Relaxed structures: Ia-3d Y3Al5O12(110) on I-42d CuGaSe2(101)

1 cell of Y3Al5O12(110) on 3 of CuGaSe2(101), with [1-1-1] along [1-3-1]; the film is strained by +3.3% and −0.9% in the plane and −0.6% along its normal. The learned potential PET-MAD placed the film on the substrate, for up to three pairs of terminations. DFT then relaxed up to 6 Å on each side of the interface, with the rest of the substrate held and the rest of the film rigid, and the same atoms of each slab alone.

The interface (50 Al, 30 Cu, 30 Ga, 120 O, 60 Se and 30 Y atoms), relaxed in r2SCAN+rVV10:
320
Lattice="8.3915 6.1885 0 -8.3915 6.1885 0 0 0 60.48" pbc="T T F"
Se -1.78 1.667 7.208
Se -4.577 7.855 7.208
Se 1.018 7.855 7.208
Cu -0.081 0.382 7.899
Cu -2.878 6.571 7.899
Cu 2.717 6.571 7.899
Cu -0.322 2.949 8.494
Cu -3.119 9.137 8.494
Cu 2.475 9.137 8.494
Se -6.889 5.226 8.791
Se -1.294 5.226 8.791
Se 4.3 5.226 8.791
Ga -5.51 7.199 9.3
Ga 0.085 7.199 9.3
Ga 5.679 7.199 9.3
Se 1.42 2.841 10.044
Se -1.377 9.029 10.044
Se 4.217 9.029 10.044
Ga -2.793 4.752 10.641
Ga 2.802 4.752 10.641
Ga 0.004 10.941 10.641
Se -4.199 6.607 11.28
Se 1.395 6.607 11.28
Se 6.989 6.607 11.28
Cu -0.005 2.265 11.883
Cu -2.803 8.454 11.883
Cu 2.792 8.454 11.883
Se -1.377 4.126 12.507
Se 4.217 4.126 12.507
Se 1.42 10.314 12.507
Cu -5.594 5.989 13.13
Cu 0 5.989 13.13
Cu 5.594 5.989 13.13
Se 1.399 1.654 13.735
Se -1.399 7.842 13.735
Se 4.196 7.842 13.735
Ga -2.797 3.527 14.378
Ga 2.797 3.527 14.378
Ga 0 9.715 14.378
Se -4.217 5.39 15.002
Se 1.377 5.39 15.002
Se 6.971 5.39 15.002
Ga 0 1.065 15.626
Ga -2.797 7.253 15.626
Ga 2.797 7.253 15.626
Se -1.399 2.938 16.269
Se -4.196 9.126 16.269
Se 1.399 9.126 16.269
Cu -5.594 4.791 16.873
Cu 0 4.791 16.873
Cu 5.594 4.791 16.873
Se -6.971 6.654 17.497
Se -1.377 6.654 17.497
Se 4.217 6.654 17.497
Cu -2.797 2.329 18.121
Cu 2.797 2.329 18.121
Cu 0 8.518 18.121
Se -4.196 4.183 18.725
Se 1.399 4.183 18.725
Se -1.399 10.371 18.725
Ga -2.797 6.055 19.368
Ga 2.797 6.055 19.368
Ga 0 12.244 19.368
Se -1.42 1.73 19.992
Se -4.217 7.919 19.992
Se 1.377 7.919 19.992
Ga 0 3.593 20.616
Ga -2.797 9.782 20.616
Ga 2.797 9.782 20.616
Se -6.993 5.466 21.259
Se -1.399 5.466 21.259
Se 4.196 5.466 21.259
Cu -5.594 7.32 21.863
Cu 0 7.32 21.863
Cu 5.594 7.32 21.863
Se 1.42 2.994 22.487
Se -1.377 9.183 22.487
Se 4.217 9.183 22.487
Cu -2.797 4.858 23.111
Cu 2.797 4.858 23.111
Cu 0 11.046 23.111
Se -4.196 6.711 23.715
Se 1.399 6.711 23.715
Se 6.993 6.711 23.715
Ga 0 2.396 24.358
Ga -2.797 8.584 24.358
Ga 2.797 8.584 24.358
Se -1.42 4.259 24.982
Se 4.174 4.259 24.982
Se 1.377 10.447 24.982
Ga -5.594 6.122 25.606
Ga 0 6.122 25.606
Ga 5.594 6.122 25.606
Se 4.193 7.976 26.248
Se 1.393 1.775 26.289
Se -1.422 7.989 26.287
Cu -0.063 9.877 26.781
Cu -2.767 3.612 26.871
Cu 2.852 3.592 26.94
Se -4.058 5.576 27.406
Se 7.023 5.593 27.375
Se 1.382 5.438 27.535
Cu 2.792 7.281 28.081
Cu -2.786 7.483 28.245
Cu 0.186 1.162 28.309
Se 1.575 9.31 28.463
Se -1.39 2.955 28.732
Ga 5.485 4.711 29.02
Se -4.403 9.074 29.005
Ga -5.571 5.093 29.174
Ga -0.076 4.887 29.432
Se 4.146 6.599 29.96
Se -1.337 6.865 30.097
Ga 0.056 8.848 30.223
Se -6.93 6.692 30.264
Ga -2.817 2.259 30.586
Se -1.205 10.841 30.58
Se -4.066 4.328 31.016
Ga 2.803 2.189 31.463
Se 1.06 3.988 31.473
O 1.187 8.437 31.709
O -2.012 1.868 32.161
Y 2.413 6.535 32.369
Al 2.42 9.587 32.36
O 3.516 8.294 32.799
O -2.883 8.675 32.76
Al -0.553 2.034 33.003
Y 5.795 4.608 33.129
O -0.607 10.19 33.074
Al -2.754 4.941 33.244
O -1.123 5.49 33.244
O 2.87 2.121 33.279
Y -0.884 7.99 33.267
O 1.989 10.722 33.547
O 0.241 0.635 33.598
O -3.864 6.161 33.681
O 3.989 6.088 33.947
O 1.019 6.67 34.08
Al -3.882 7.964 34.157
Al 0.321 11.214 34.212
O -0.336 3.15 34.348
O -3.226 3.611 34.343
Al 0.199 4.952 34.383
Al 4.372 8.075 34.356
O 4.689 3.622 34.928
O 1.827 4.352 35.12
O 6.997 5.294 35.083
O -2.224 7.612 35.123
O 0.066 9.04 35.123
Y 1.379 1.783 35.193
Al 3.525 4.888 35.231
Y -4.957 5.034 35.247
O 2.94 8.543 35.337
Al 1.304 7.901 35.372
O -4.899 7.393 35.731
O -7.135 5.59 35.769
O 5.374 7.625 35.818
O -0.54 5.292 36.002
Al 6.613 6.449 36.342
Y -1.784 9.539 36.345
Y -1.8 3.35 36.385
Al -1.827 6.466 36.396
O -0.545 1.465 36.768
O -3.062 5.261 36.777
O 3.541 5.515 36.892
O 1.306 7.277 37.006
O 1.799 2.443 37.42
O -5.4 4.291 37.448
Y 1.394 4.882 37.405
Al -4.943 8.001 37.394
Al 1.342 11.097 37.401
Y 3.409 8.028 37.456
O 6.184 5.299 37.629
O -1.385 7.624 37.654
O -3.744 9.247 37.794
O 0.162 9.838 37.807
O -3.224 3.058 38.291
O -0.367 3.65 38.292
Al 0.303 1.807 38.453
Al -3.893 4.902 38.452
Al 4.499 4.902 38.453
Al 0.303 7.996 38.452
O -7.419 6.153 38.614
O -4.562 6.745 38.612
O 0.47 6.156 39.124
O 4.33 6.743 39.125
O 2.813 4.524 39.285
O 1.989 8.374 39.285
O -1.21 1.185 39.439
O -2.381 5.522 39.439
Al -0.732 4.902 39.496
Y -2.838 7.994 39.509
Al 5.534 7.995 39.495
Y -0.75 11.091 39.51
O 5.484 4.287 39.967
O -0.684 8.61 39.967
O 1.133 2.18 40.136
O -4.721 4.529 40.134
Al 2.4 3.354 40.557
Y -5.992 6.449 40.557
Y 2.4 6.449 40.557
Al 2.404 9.543 40.557
O -4.726 8.368 40.98
O 1.137 10.716 40.98
O -2.904 2.427 41.147
O -0.685 4.283 41.148
Y -0.75 1.806 41.604
Y -2.841 4.902 41.604
Al 5.535 4.902 41.619
Al -0.734 7.995 41.62
O 7.186 5.52 41.675
O -2.384 7.376 41.675
O 1.988 4.527 41.829
O 2.814 8.369 41.829
O 4.33 6.152 41.99
O 0.472 6.745 41.99
O -4.565 6.15 42.5
O -7.414 6.745 42.499
Al 0.303 4.901 42.662
Al -3.892 7.995 42.661
Al 4.499 7.995 42.662
Al 0.303 11.088 42.662
O -0.371 9.245 42.824
O -3.217 9.839 42.824
O 0.134 3.057 43.335
O -3.723 3.651 43.335
O -1.382 5.275 43.495
O 6.184 7.621 43.495
O 2.99 2.426 43.648
O 1.812 10.469 43.648
Al 1.34 1.807 43.704
Al -4.93 4.901 43.705
Y 3.446 4.899 43.72
Y 1.356 7.996 43.72
O 1.291 5.52 44.176
O 3.51 7.377 44.175
O -3.06 7.623 44.344
O -0.53 11.463 44.343
Y -1.795 3.355 44.767
Al -1.795 6.449 44.766
Al 6.596 6.449 44.766
Y -1.794 9.544 44.766
O 5.329 5.274 45.188
O -0.527 7.623 45.19
O 1.289 1.194 45.358
O -4.88 5.515 45.358
Al 1.339 4.902 45.829
Y -4.946 7.997 45.813
Al 3.464 7.996 45.828
Y 1.357 11.087 45.814
O 2.987 4.28 45.884
O 1.815 8.617 45.885
O -1.383 1.429 46.039
O -2.208 5.28 46.039
O -3.726 3.061 46.199
O 0.136 3.649 46.198
O -3.224 9.247 46.71
O -0.367 9.839 46.712
Al 0.303 1.808 46.871
Al -3.893 4.902 46.872
Al 4.499 4.901 46.871
Al 0.303 7.996 46.872
O 0.973 6.153 47.033
O 3.829 6.745 47.032
O -7.921 6.156 47.543
O -4.061 6.743 47.544
O 1.989 2.186 47.704
O -5.578 4.524 47.704
Y -0.759 4.856 47.931
O 6.017 5.551 47.891
O -1.22 7.321 47.915
Al -2.867 7.999 47.946
Al -0.723 11.1 47.912
Y 5.542 7.984 47.972
O -0.719 2.422 48.401
O -2.863 4.326 48.466
O 3.653 4.539 48.524
O 1.114 8.412 48.493
Al 2.404 3.363 48.927
Y 2.371 6.44 48.876
Y -5.983 6.441 49.004
Al 2.359 9.573 48.98
O 1.078 4.481 49.322
O 3.579 8.331 49.316
O -0.617 10.443 49.534
O -2.905 8.702 49.571
Y -0.654 8.193 49.959
Al -0.755 1.862 50.118
Y 5.658 4.978 50.082
O 2.853 2.267 50.233
Al -2.971 4.792 50.19
O 5.945 7.468 50.205
O 1.96 10.732 50.243
O 0.48 0.606 50.366
O -4.048 6.192 50.418
O 0.963 6.668 50.618
O -1.345 5.432 50.707
O 3.838 6.113 50.805
Al 0.416 4.819 51.041
Al 4.214 8.057 51.02
Al -3.884 7.985 51.08
O -0.204 3.076 51.24
O -3.679 3.588 51.218
Al 0.435 11.245 51.169
O -2.147 7.829 51.838
Al 3.354 4.869 51.898
O 0.263 9.129 51.897
O -1.295 11.288 51.856
O 4.73 3.813 51.985
Y 1.515 1.794 52.098
O 1.788 4.324 52.152
Al 1.214 7.58 52.175
O 2.916 7.984 52.294
Y -4.839 5.216 52.419
Al -1.626 6.23 52.488
O -4.849 7.493 52.521
O -7.03 5.763 52.581
Y -1.615 9.592 52.922
O 0.053 6.503 52.986
O -2.908 5.47 53.282

The strained slab of Ia-3d Y3Al5O12(110) alone (50 Al, 120 O and 30 Y atoms), relaxed in r2SCAN+rVV10:
200
Lattice="8.3915 6.1885 0 -8.3915 6.1885 0 0 0 34.56" pbc="T T F"
O 1.03 8.23 6.554
Y 2.266 6.552 7.208
Al 2.095 9.417 7.239
O 3.468 8.342 7.325
O -2.824 8.892 7.498
O -0.586 10.442 7.553
O -0.934 5.406 7.778
O 5.908 7.353 7.849
Y -0.862 8.221 7.868
Y 5.817 4.852 8.013
Al -2.564 5.049 8.161
O 2.058 10.804 8.172
Al -0.943 1.705 8.271
O 2.901 2.427 8.312
O -3.757 6.234 8.297
O 0.334 0.619 8.364
O 3.794 6.026 8.642
Al -3.873 8.093 8.803
O 0.946 6.693 8.874
Al 4.51 8.037 8.883
Al 0.371 11.212 8.924
O -3.182 3.663 9.017
O -0.42 3.14 9.101
Al 0.174 4.952 9.177
O 0.171 9.232 9.666
Y 1.561 1.89 9.779
O 4.81 3.751 9.753
O -2.122 7.644 9.794
O 1.753 4.39 9.904
Y -4.923 5.084 9.942
O 7.064 5.318 9.852
O 2.985 8.507 9.91
Al 3.473 4.853 9.963
Al 1.307 7.985 10.07
O -7.062 5.561 10.47
O -4.774 7.338 10.504
O 5.354 7.63 10.564
O -0.611 5.297 10.725
Al -1.86 6.505 11.115
Al 6.601 6.46 11.117
Y -1.766 9.556 11.089
Y -1.804 3.341 11.185
O -0.583 1.469 11.545
O -3.068 5.271 11.499
O 3.513 5.519 11.622
O 1.284 7.356 11.694
O 1.821 2.467 12.138
O -5.38 4.269 12.145
Al -4.933 7.997 12.124
Y 3.439 8.014 12.104
Al 1.367 11.109 12.109
Y 1.398 4.873 12.155
O 6.175 5.288 12.369
O -1.388 7.639 12.377
O -3.733 9.251 12.53
O 0.165 9.85 12.507
O -3.22 3.061 13.015
O -0.363 3.653 13.017
Al 0.306 1.81 13.177
Al -3.889 4.904 13.177
Al 4.503 4.905 13.177
Al 0.306 7.999 13.177
O -7.415 6.156 13.339
O -4.558 6.748 13.337
O 0.474 6.159 13.848
O 4.334 6.746 13.849
O 2.817 4.527 14.01
O 1.993 8.377 14.009
O -1.206 1.188 14.164
Al -0.728 4.905 14.22
O -2.377 5.525 14.163
Y -2.834 7.997 14.234
Al 5.537 7.998 14.219
Y -0.747 11.094 14.234
O 5.488 4.29 14.691
O -0.68 8.613 14.691
O 1.136 2.183 14.86
O -4.718 4.532 14.859
Al 2.404 3.357 15.281
Y -5.989 6.452 15.281
Y 2.404 6.452 15.281
Al 2.408 9.546 15.282
O -4.722 8.371 15.705
O 1.141 10.719 15.704
O -2.9 2.429 15.871
O -0.681 4.286 15.872
Y -0.746 1.809 16.328
Y -2.837 4.905 16.328
Al 5.539 4.905 16.344
Al -0.731 7.998 16.344
O 7.19 5.523 16.399
O -2.38 7.379 16.399
O 1.992 4.53 16.554
O 2.818 8.372 16.553
O 4.333 6.155 16.714
O 0.476 6.748 16.714
O -4.562 6.153 17.225
O -7.41 6.748 17.224
Al 0.307 4.904 17.386
Al -3.889 7.998 17.386
Al 4.502 7.998 17.386
Al 0.307 11.091 17.386
O -0.367 9.248 17.549
O -3.213 9.842 17.549
O 0.138 3.06 18.059
O -3.719 3.654 18.06
O -1.378 5.278 18.22
O 6.188 7.624 18.219
Al 1.343 1.81 18.429
O 2.994 2.429 18.373
Al -4.926 4.903 18.43
Y 3.449 4.902 18.444
Y 1.36 7.998 18.445
O 1.816 10.472 18.373
O 1.294 5.523 18.9
O 3.514 7.38 18.9
O -3.056 7.626 19.069
O -0.526 11.466 19.068
Y -1.791 3.358 19.491
Al -1.791 6.452 19.491
Al 6.599 6.452 19.491
Y -1.79 9.547 19.491
O 5.333 5.276 19.913
O -0.523 7.625 19.915
O 1.292 1.196 20.082
O -4.876 5.518 20.083
Y -4.942 8 20.538
Y 1.36 11.09 20.538
O 2.99 4.283 20.609
Al 1.343 4.904 20.553
Al 3.467 7.999 20.552
O 1.819 8.62 20.609
O -1.38 1.432 20.763
O -2.204 5.282 20.763
O -3.722 3.064 20.924
O 0.14 3.652 20.923
O -3.22 9.25 21.435
O -0.363 9.842 21.436
Al 0.306 1.811 21.596
Al -3.889 4.905 21.596
Al 4.503 4.904 21.596
Al 0.306 7.998 21.596
O 0.977 6.156 21.758
O 3.833 6.748 21.756
O -7.917 6.159 22.267
O -4.058 6.746 22.268
O 1.992 2.188 22.428
O -5.575 4.527 22.429
O 6.021 5.554 22.616
O -1.216 7.324 22.639
Al -0.72 11.103 22.636
Y -0.756 4.859 22.656
Al -2.864 8.002 22.67
Y 5.546 7.987 22.696
O -0.715 2.425 23.126
O -2.859 4.329 23.191
O 3.657 4.542 23.249
O 1.118 8.415 23.217
Y 2.375 6.442 23.601
Al 2.408 3.366 23.652
Y -5.98 6.444 23.728
Al 2.363 9.575 23.704
O 1.081 4.484 24.047
O 3.583 8.334 24.04
O -2.902 8.705 24.296
O -0.613 10.446 24.258
Y -0.65 8.196 24.684
Al -0.752 1.865 24.843
Y 5.662 4.981 24.807
Al -2.967 4.795 24.914
O 5.949 7.471 24.93
O 2.857 2.27 24.957
O 1.964 10.734 24.968
O 0.484 0.609 25.091
O -4.045 6.195 25.142
O 0.967 6.67 25.342
O -1.341 5.435 25.431
O 3.842 6.116 25.529
Al 4.217 8.06 25.745
Al 0.42 4.822 25.765
Al -3.88 7.988 25.804
O -3.675 3.591 25.942
Al 0.439 11.248 25.894
O -0.2 3.079 25.964
Al 3.357 4.872 26.622
O -2.144 7.831 26.562
O 0.267 9.131 26.621
O -1.292 11.291 26.58
O 4.734 3.816 26.71
Y 1.518 1.797 26.823
O 1.792 4.327 26.877
Al 1.218 7.583 26.899
O 2.92 7.987 27.018
Y -4.835 5.219 27.144
Al -1.622 6.233 27.212
O -4.845 7.495 27.246
O -7.026 5.766 27.306
Y -1.611 9.595 27.647
O 0.057 6.506 27.71
O -2.904 5.473 28.006

The interface (50 Al, 30 Cu, 30 Ga, 120 O, 60 Se and 30 Y atoms), relaxed in r2SCAN+rVV10:
320
Lattice="8.3915 6.1885 0 -8.3915 6.1885 0 0 0 60.48" pbc="T T F"
Se -6.977 5.305 7.118
Se -1.382 5.305 7.118
Se 4.212 5.305 7.118
Se 1.314 2.914 8.13
Se -1.483 9.103 8.13
Se 4.111 9.103 8.13
Ga -5.987 7.027 8.307
Ga -0.393 7.027 8.307
Ga 5.201 7.027 8.307
Ga -2.809 4.657 8.903
Ga 2.785 4.657 8.903
Ga -0.012 10.845 8.903
Se -4.11 6.612 9.682
Se 1.484 6.612 9.682
Se 7.079 6.612 9.682
Cu 0.112 2.336 10.123
Cu -2.685 8.524 10.123
Cu 2.91 8.524 10.123
Se -1.396 4.105 10.82
Se 4.198 4.105 10.82
Se 1.401 10.294 10.82
Cu -5.627 5.978 11.436
Cu -0.032 5.978 11.436
Cu 5.562 5.978 11.436
Se 1.394 1.666 12.054
Se -1.404 7.855 12.054
Se 4.191 7.855 12.054
Ga -2.797 3.527 12.695
Ga 2.797 3.527 12.695
Ga 0 9.715 12.695
Se -4.217 5.39 13.319
Se 1.377 5.39 13.319
Se 6.971 5.39 13.319
Ga 0 1.065 13.943
Ga -2.797 7.253 13.943
Ga 2.797 7.253 13.943
Se -1.399 2.938 14.586
Se -4.196 9.126 14.586
Se 1.399 9.126 14.586
Cu -5.594 4.791 15.19
Cu 0 4.791 15.19
Cu 5.594 4.791 15.19
Se -6.971 6.654 15.814
Se -1.377 6.654 15.814
Se 4.217 6.654 15.814
Cu -2.797 2.329 16.438
Cu 2.797 2.329 16.438
Cu 0 8.518 16.438
Se -4.196 4.183 17.042
Se 1.399 4.183 17.042
Se -1.399 10.371 17.042
Ga -2.797 6.055 17.685
Ga 2.797 6.055 17.685
Ga 0 12.244 17.685
Se -1.42 1.73 18.309
Se -4.217 7.919 18.309
Se 1.377 7.919 18.309
Ga 0 3.593 18.933
Ga -2.797 9.782 18.933
Ga 2.797 9.782 18.933
Se -6.993 5.466 19.576
Se -1.399 5.466 19.576
Se 4.196 5.466 19.576
Cu -5.594 7.32 20.18
Cu 0 7.32 20.18
Cu 5.594 7.32 20.18
Se 1.42 2.994 20.804
Se -1.377 9.183 20.804
Se 4.217 9.183 20.804
Cu -2.797 4.858 21.428
Cu 2.797 4.858 21.428
Cu 0 11.046 21.428
Se -4.196 6.711 22.032
Se 1.399 6.711 22.032
Se 6.993 6.711 22.032
Ga 0 2.396 22.675
Ga -2.797 8.584 22.675
Ga 2.797 8.584 22.675
Se -1.42 4.259 23.299
Se 4.174 4.259 23.299
Se 1.377 10.447 23.299
Ga -5.594 6.122 23.923
Ga 0 6.122 23.923
Ga 5.594 6.122 23.923
Se 1.399 1.806 24.566
Se -1.399 7.995 24.566
Se 4.196 7.995 24.566
Cu -2.797 3.66 25.171
Cu 2.797 3.66 25.171
Cu 0 9.848 25.171
Se -4.174 5.523 25.794
Se 1.42 5.523 25.794
Se 7.014 5.523 25.794
Cu -0.068 1.237 26.345
Cu -2.811 7.39 26.422
Cu 2.859 7.348 26.512
Se -1.413 3.086 27.021
Se 1.448 9.241 26.998
Se -4.211 9.25 27
Ga -0.055 4.963 27.604
Ga -5.515 4.894 27.727
Ga 5.64 4.865 27.699
Se -7.08 6.698 28.133
Se -1.407 6.851 28.297
Se 4.468 6.901 28.278
Ga 2.65 2.461 28.777
Ga 0.056 8.707 28.883
Ga -2.599 2.635 29.107
Se 1.387 4.452 29.438
Cu 2.536 6.467 29.379
Se -4.211 4.325 29.723
Se -1.5 10.375 29.692
Cu 8.142 6.202 29.835
Cu -3.128 6.465 29.801
Se -4.95 7.666 30.75
Se -0.936 2.079 30.774
Se 1.356 7.966 30.788
Cu -2.804 8.767 30.973
Cu 0.091 4.061 31.51
O 4.289 4.549 32.012
Cu 2.146 9.597 32.135
Al 3.199 3.225 32.435
Y 2.937 6.168 32.533
O 1.792 4.299 32.705
O -2.442 8.532 32.872
O -0.24 10.201 32.908
O -0.61 5.271 33.061
Al -0.538 1.611 33.343
Y 6.162 4.739 33.321
Y -0.403 8.003 33.304
O 6.242 7.162 33.395
Al -2.182 4.804 33.531
O -5.963 4.413 33.603
O -3.368 5.986 33.737
O -7.726 6.624 33.688
O -5.066 8.287 33.703
O 1.414 6.615 34.104
Al 0.783 4.708 34.31
O 4.224 6.069 34.303
Al -3.416 7.787 34.331
Al 0.76 11.011 34.266
O 0.027 2.93 34.402
O -2.742 3.413 34.417
Al 5.055 7.764 34.595
O 0.57 9.045 35.083
O -3.193 9.75 35.051
Y -4.571 4.776 35.244
O -1.717 7.477 35.177
O -0.915 11.325 35.235
Y 1.819 1.58 35.289
O 2.267 4.185 35.345
O 3.478 8.418 35.277
Al 3.949 4.726 35.441
Al 1.797 7.834 35.369
O -0.114 5.126 35.92
O -6.677 5.431 35.864
O -4.388 7.171 35.872
O 5.827 7.471 36.173
Y -1.306 3.221 36.537
Al -1.34 6.311 36.458
Al 7.117 6.286 36.519
Y -1.308 9.401 36.462
O -0.053 1.315 36.886
O -2.563 5.106 36.884
O 1.761 7.212 37.026
O 3.989 5.371 37.071
O 2.273 2.291 37.535
O -4.93 4.122 37.52
Y 1.847 4.734 37.509
Al -4.475 7.837 37.497
Y 3.878 7.886 37.538
Al 1.819 10.958 37.497
O -0.901 7.464 37.73
O 6.665 5.121 37.764
O -3.268 9.094 37.886
O 0.627 9.695 37.897
O -2.754 2.916 38.398
O 0.103 3.507 38.397
Al 0.772 1.664 38.558
Al -3.424 4.759 38.558
Al 4.968 4.758 38.558
Al 0.772 7.852 38.558
O -6.95 6.009 38.718
O -4.094 6.601 38.72
O 0.94 6.011 39.23
O 4.8 6.598 39.229
O 3.282 4.38 39.39
O 2.458 8.23 39.391
O -0.74 1.043 39.544
O -1.911 5.38 39.545
Al -0.263 4.759 39.6
Y -2.37 7.852 39.615
Al 6.002 7.852 39.601
Y -0.283 10.949 39.615
O -0.214 8.467 40.073
O -2.437 10.333 40.073
O 1.601 2.036 40.24
O -4.253 4.386 40.241
Al 2.866 3.211 40.663
Y -5.52 6.305 40.662
Y 2.871 6.305 40.662
Al 2.871 9.4 40.663
O -4.258 8.226 41.085
O 1.605 10.575 41.086
O -2.436 2.283 41.253
O -0.217 4.139 41.253
Y -0.28 1.664 41.709
Y -2.371 4.76 41.709
Al 6.005 4.759 41.726
Al -0.265 7.852 41.725
O -1.916 7.234 41.781
O -0.737 11.567 41.78
O 2.456 4.385 41.934
O 3.283 8.227 41.935
O 4.799 6.009 42.095
O 0.941 6.602 42.095
O -4.099 6.009 42.605
O -6.947 6.604 42.606
Al 0.772 4.759 42.767
Al -3.424 7.854 42.767
Al 4.968 7.853 42.767
Al 0.771 10.947 42.767
O 0.096 9.103 42.93
O -2.75 9.697 42.93
O 0.602 2.915 43.441
O -3.255 3.509 43.44
O -1.739 1.29 43.601
O -0.914 5.133 43.6
Al 1.809 1.665 43.811
Al -4.46 4.758 43.81
Y 3.914 4.759 43.826
Y 1.825 7.855 43.825
O -4.933 8.474 43.754
O 2.28 10.328 43.754
O 1.76 5.377 44.281
O 3.98 7.234 44.281
O -2.591 7.48 44.449
O -0.061 11.319 44.45
Y -1.326 3.211 44.873
Al -1.325 6.306 44.872
Al 7.065 6.305 44.872
Y -1.327 9.399 44.872
O 5.798 5.132 45.296
O -0.058 7.481 45.294
O -4.41 5.372 45.463
O -6.632 7.24 45.464
Al 1.807 4.758 45.934
Y -4.477 7.855 45.919
Al 3.932 7.853 45.934
Y 1.825 10.945 45.919
O 3.455 4.137 45.99
O 2.284 8.474 45.99
O -0.913 1.286 46.144
O -1.738 5.136 46.144
O -3.257 2.917 46.304
O 0.605 3.505 46.305
O -2.754 9.104 46.817
O 0.103 9.696 46.816
Al 0.772 1.663 46.977
Al -3.423 4.758 46.977
Al 4.968 4.759 46.977
Al 0.772 7.853 46.977
O 1.441 6.009 47.137
O 4.298 6.601 47.139
O -7.451 6.011 47.65
O -3.591 6.598 47.648
O 2.458 2.042 47.81
O -5.11 4.38 47.81
O 6.491 5.434 48.021
O -0.746 7.203 47.997
Al -2.398 7.843 48.017
Y 6.03 7.898 48.037
Y -0.272 4.77 48.077
Al -0.253 10.944 48.052
O -2.402 4.144 48.507
O -0.258 2.24 48.572
O 4.157 4.342 48.598
O 1.617 8.215 48.63
Y 2.9 6.315 48.982
Al 2.866 9.391 49.033
Al 2.912 3.182 49.086
Y -5.529 6.313 49.11
O 1.691 4.423 49.421
O 4.193 8.273 49.428
O -2.504 8.5 49.639
O -0.215 10.24 49.677
Y 5.924 4.561 50.065
Al -2.365 4.704 50.224
Y -0.388 7.776 50.188
Al -0.15 1.774 50.296
O -0.675 5.286 50.311
O -5.081 8.211 50.349
O 2.417 10.488 50.339
O -3.601 5.96 50.472
O -7.464 6.562 50.523
O 4.308 6.087 50.723
O 6.616 7.322 50.812
O 1.432 6.641 50.91
Al 1.057 4.697 51.126
Al 4.854 7.935 51.147
Al 0.763 10.957 51.185
O 0.558 2.978 51.324
O -2.917 3.49 51.345
Al -3.556 7.698 51.275
O -0.974 11.114 51.944
O -1.826 7.654 51.962
Al 1.917 7.885 52.003
O -3.384 9.814 52.002
O 0.54 8.941 52.091
Y -4.636 4.771 52.204
Al 4.057 5.175 52.28
O 3.482 8.43 52.258
O 2.355 4.77 52.4
Y 1.718 1.35 52.525
O -6.663 5.262 52.627
Al 6.896 6.524 52.594
O -4.483 6.991 52.687
Y -1.506 9.351 53.028
O 5.218 6.252 53.092
O -0.213 1.096 53.387
